Relaxed structures from a DFT study of these cases:
- Cu in place of one Ni atom 0.3 Å below the Ni/Si-terminated NiSi(111) surface; axes b < a < c
- Cu in place of one Ni atom 0.5 Å below the Ni/Si-terminated NiSi(111) surface; axes b < a < c
- Cu in place of one Ni atom 1.7 Å below the Ni/Si-terminated NiSi(111) surface; axes b < a < c
- Cu in place of one Ni atom 4.0 Å below the Ni/Si-terminated NiSi(111) surface; axes b < a < c

They can include metastable forms, forms that only their symmetry keeps from distorting, and reference structures, such as a clean host or a free molecule. Many lattices were held, and may come from another functional. Learned potentials proposed many of the starting structures, and made any amorphous part.

A slab (1 Cu, 35 Ni and 40 Si atoms), relaxed in rev-vdW-DF2 with the first 26 atoms held:
76
Lattice="10.154 0 0 -0.47 7.5943 0 0 0 24.3" pbc="T T F"
Si 8.977 0.833 5.5
Si 3.665 4.63 5.5
Ni 1.128 0.699 5.714
Ni 5.97 4.496 5.714
Si 5.958 2.223 5.849
Si 0.646 6.02 5.849
Si 3.379 1.497 5.925
Si 8.221 5.294 5.925
Ni 8.209 3.022 6.06
Ni 2.897 6.819 6.06
Si 0.36 2.887 6.274
Si 5.202 6.684 6.274
Ni 7.278 0.711 7.01
Ni 1.966 4.508 7.01
Ni 4.285 3.147 7.279
Ni 9.127 6.944 7.279
Si 1.049 0.97 8.015
Si 5.891 4.768 8.015
Ni 3.354 0.836 8.229
Ni 8.196 4.633 8.229
Si 5.605 1.635 8.44
Si 8.184 2.361 8.365
Si 0.293 5.432 8.44
Si 2.872 6.158 8.365
Ni 0.281 3.159 8.575
Ni 5.123 6.956 8.575
Si 2.585 3.021 8.772
Si 7.426 6.816 8.775
Ni 9.502 0.851 9.547
Ni 4.192 4.649 9.552
Ni 6.49 3.293 9.811
Ni 1.182 7.092 9.802
Si 3.245 1.139 10.521
Si 8.078 4.936 10.522
Ni 0.249 4.798 10.747
Ni 5.564 1.005 10.763
Si 7.814 1.774 10.942
Si 0.221 2.524 10.88
Si 2.502 5.573 10.94
Si 5.065 6.32 10.893
Ni 2.467 3.3 11.089
Ni 7.309 7.095 11.095
Si 4.785 3.18 11.331
Si 9.628 6.972 11.31
Ni 1.535 1.012 12.035
Ni 6.377 4.812 12.059
Ni 8.691 3.459 12.26
Ni 3.379 7.256 12.27
Si 5.43 1.286 13.091
Si 0.122 5.08 13.066
Ni 7.739 1.137 13.224
Ni 2.428 4.934 13.221
Si 2.394 2.676 13.41
Si 7.231 6.475 13.433
Si 9.981 1.943 13.46
Si 4.664 5.743 13.489
Ni 4.67 3.467 13.632
Ni 9.507 7.262 13.593
Si 7.006 3.303 13.801
Si 1.674 7.109 13.771
Ni 8.552 4.959 14.532
Ni 3.703 1.174 14.55
Ni 0.691 3.604 14.844
Ni 5.528 7.406 14.871
Si 7.56 1.328 15.637
Si 2.202 5.185 15.619
Ni 9.897 1.36 15.696
Ni 4.579 5.188 15.741
Si 9.288 6.71 15.947
Si 1.974 2.072 16.021
Si 4.241 2.991 15.985
Si 6.891 5.937 16.026
Ni 1.336 7.39 15.958
Cu 6.564 3.576 16.117
Si 8.946 3.376 16.256
Si 3.608 7.192 16.261

A slab (1 Cu, 35 Ni and 40 Si atoms), relaxed in rev-vdW-DF2 with the first 26 atoms held:
76
Lattice="10.154 0 0 -0.47 7.5943 0 0 0 24.3" pbc="T T F"
Si 8.977 0.833 5.5
Si 3.665 4.63 5.5
Ni 1.128 0.699 5.714
Ni 5.97 4.496 5.714
Si 5.958 2.223 5.849
Si 0.646 6.02 5.849
Si 3.379 1.497 5.925
Si 8.221 5.294 5.925
Ni 8.209 3.022 6.06
Ni 2.897 6.819 6.06
Si 0.36 2.887 6.274
Si 5.202 6.684 6.274
Ni 7.278 0.711 7.01
Ni 1.966 4.508 7.01
Ni 4.285 3.147 7.279
Ni 9.127 6.944 7.279
Si 1.049 0.97 8.015
Si 5.891 4.768 8.015
Ni 3.354 0.836 8.229
Ni 8.196 4.633 8.229
Si 5.605 1.635 8.44
Si 8.184 2.361 8.365
Si 0.293 5.432 8.44
Si 2.872 6.158 8.365
Ni 0.281 3.159 8.575
Ni 5.123 6.956 8.575
Si 2.585 3.023 8.778
Si 7.427 6.819 8.773
Ni 4.193 4.649 9.549
Ni 9.504 0.849 9.55
Ni 6.497 3.295 9.808
Ni 1.181 7.091 9.808
Si 3.238 1.143 10.521
Si 8.087 4.941 10.517
Ni 5.559 1.004 10.744
Ni 0.255 4.802 10.753
Si 7.812 1.77 10.948
Si 0.219 2.526 10.884
Si 2.506 5.572 10.943
Si 5.064 6.322 10.886
Ni 2.469 3.3 11.102
Ni 7.309 7.098 11.094
Si 4.79 3.179 11.317
Si 9.63 6.973 11.329
Ni 1.535 1.016 12.045
Ni 6.383 4.822 12.049
Ni 8.682 3.463 12.252
Ni 3.382 7.26 12.262
Si 5.446 1.28 13.07
Si 0.135 5.064 13.081
Ni 2.435 4.936 13.232
Ni 7.753 1.145 13.254
Si 2.389 2.673 13.442
Si 7.25 6.485 13.421
Si 9.983 1.961 13.456
Si 4.673 5.755 13.477
Ni 4.663 3.473 13.599
Ni 9.518 7.269 13.628
Si 6.985 3.309 13.776
Si 1.684 7.108 13.777
Ni 3.732 1.167 14.538
Ni 8.56 4.94 14.512
Ni 0.701 3.574 14.909
Ni 5.564 7.409 14.87
Si 2.215 5.189 15.623
Si 7.461 1.446 15.66
Ni 4.593 5.18 15.706
Cu 9.907 1.319 15.804
Si 4.474 2.94 15.961
Ni 6.658 3.638 15.961
Si 6.915 5.911 16.009
Si 9.418 6.546 15.97
Ni 1.376 7.42 15.968
Si 2.125 2.112 16.053
Si 3.642 7.176 16.238
Si 8.925 3.455 16.347

A slab (1 Cu, 35 Ni and 40 Si atoms), relaxed in rev-vdW-DF2 with the first 26 atoms held:
76
Lattice="10.154 0 0 -0.47 7.5943 0 0 0 24.3" pbc="T T F"
Si 8.977 0.833 5.5
Si 3.665 4.63 5.5
Ni 1.128 0.699 5.714
Ni 5.97 4.496 5.714
Si 5.958 2.223 5.849
Si 0.646 6.02 5.849
Si 3.379 1.497 5.925
Si 8.221 5.294 5.925
Ni 8.209 3.022 6.06
Ni 2.897 6.819 6.06
Si 0.36 2.887 6.274
Si 5.202 6.684 6.274
Ni 7.278 0.711 7.01
Ni 1.966 4.508 7.01
Ni 4.285 3.147 7.279
Ni 9.127 6.944 7.279
Si 1.049 0.97 8.015
Si 5.891 4.768 8.015
Ni 3.354 0.836 8.229
Ni 8.196 4.633 8.229
Si 5.605 1.635 8.44
Si 8.184 2.361 8.365
Si 0.293 5.432 8.44
Si 2.872 6.158 8.365
Ni 0.281 3.159 8.575
Ni 5.123 6.956 8.575
Si 2.585 3.022 8.772
Si 7.427 6.819 8.775
Ni 9.503 0.851 9.549
Ni 4.195 4.645 9.552
Ni 6.494 3.292 9.812
Ni 1.182 7.094 9.806
Si 3.24 1.142 10.523
Si 8.084 4.936 10.522
Ni 5.559 1 10.738
Ni 0.251 4.801 10.754
Si 7.814 1.772 10.95
Si 0.22 2.523 10.888
Si 2.507 5.575 10.933
Si 5.064 6.321 10.887
Ni 2.468 3.303 11.089
Ni 7.314 7.097 11.096
Si 4.786 3.175 11.334
Si 9.634 6.978 11.319
Ni 6.375 4.817 12.046
Ni 1.545 1.027 12.055
Ni 8.688 3.461 12.268
Ni 3.382 7.256 12.268
Si 5.489 1.276 13.045
Si 0.118 5.066 13.081
Ni 7.772 1.138 13.247
Ni 2.433 4.946 13.215
Si 2.386 2.706 13.419
Si 7.242 6.471 13.423
Si 9.993 1.965 13.492
Si 4.668 5.743 13.492
Ni 4.668 3.453 13.63
Ni 9.502 7.271 13.604
Si 6.992 3.313 13.786
Si 1.645 7.081 13.758
Cu 3.76 1.139 14.567
Ni 8.568 4.973 14.565
Ni 0.734 3.621 14.891
Ni 5.553 7.412 14.871
Si 7.538 1.385 15.649
Si 2.253 5.213 15.628
Ni 9.917 1.374 15.72
Ni 4.62 5.206 15.736
Ni 6.665 3.611 15.972
Si 6.899 5.904 16.015
Si 9.322 6.731 15.961
Ni 1.39 7.418 15.956
Si 2.046 2.111 16.056
Si 4.425 3.015 16.058
Si 8.945 3.37 16.254
Si 3.654 7.162 16.395

A slab (1 Cu, 35 Ni and 40 Si atoms), relaxed in rev-vdW-DF2 with the first 26 atoms held:
76
Lattice="10.154 0 0 -0.47 7.5943 0 0 0 24.3" pbc="T T F"
Si 8.977 0.833 5.5
Si 3.665 4.63 5.5
Ni 1.128 0.699 5.714
Ni 5.97 4.496 5.714
Si 5.958 2.223 5.849
Si 0.646 6.02 5.849
Si 3.379 1.497 5.925
Si 8.221 5.294 5.925
Ni 8.209 3.022 6.06
Ni 2.897 6.819 6.06
Si 0.36 2.887 6.274
Si 5.202 6.684 6.274
Ni 7.278 0.711 7.01
Ni 1.966 4.508 7.01
Ni 4.285 3.147 7.279
Ni 9.127 6.944 7.279
Si 1.049 0.97 8.015
Si 5.891 4.768 8.015
Ni 3.354 0.836 8.229
Ni 8.196 4.633 8.229
Si 5.605 1.635 8.44
Si 8.184 2.361 8.365
Si 0.293 5.432 8.44
Si 2.872 6.158 8.365
Ni 0.281 3.159 8.575
Ni 5.123 6.956 8.575
Si 2.587 3.022 8.779
Si 7.423 6.826 8.771
Ni 9.505 0.844 9.553
Ni 4.193 4.649 9.552
Ni 6.505 3.293 9.814
Ni 1.18 7.089 9.809
Si 3.243 1.136 10.523
Si 8.071 4.966 10.492
Ni 5.562 0.999 10.754
Ni 0.243 4.792 10.772
Si 7.809 1.744 10.928
Si 0.266 2.508 10.859
Si 5.064 6.318 10.894
Si 2.504 5.576 10.954
Ni 2.485 3.304 11.104
Ni 7.31 7.089 11.107
Si 4.801 3.178 11.32
Si 9.635 6.962 11.331
Ni 1.544 1.013 12.052
Ni 6.392 4.817 12.059
Cu 8.692 3.493 12.298
Ni 3.391 7.262 12.276
Si 5.455 1.285 13.085
Si 0.183 5.114 13.116
Ni 7.761 1.156 13.239
Ni 2.465 4.939 13.246
Si 2.415 2.673 13.43
Si 7.256 6.479 13.437
Si 10.022 1.918 13.527
Si 4.687 5.763 13.498
Ni 4.663 3.478 13.6
Ni 9.521 7.257 13.623
Si 6.955 3.318 13.846
Si 1.704 7.125 13.8
Ni 3.753 1.181 14.572
Ni 8.586 4.973 14.569
Ni 0.734 3.61 14.877
Ni 5.59 7.413 14.887
Si 7.575 1.396 15.65
Si 2.251 5.181 15.651
Ni 4.629 5.172 15.728
Ni 9.947 1.374 15.76
Si 2.078 2.102 16.034
Si 4.496 2.937 15.971
Ni 6.711 3.617 16.028
Si 6.918 5.902 16.04
Si 9.33 6.732 15.988
Ni 1.392 7.406 15.99
Si 8.985 3.384 16.282
Si 3.664 7.17 16.259
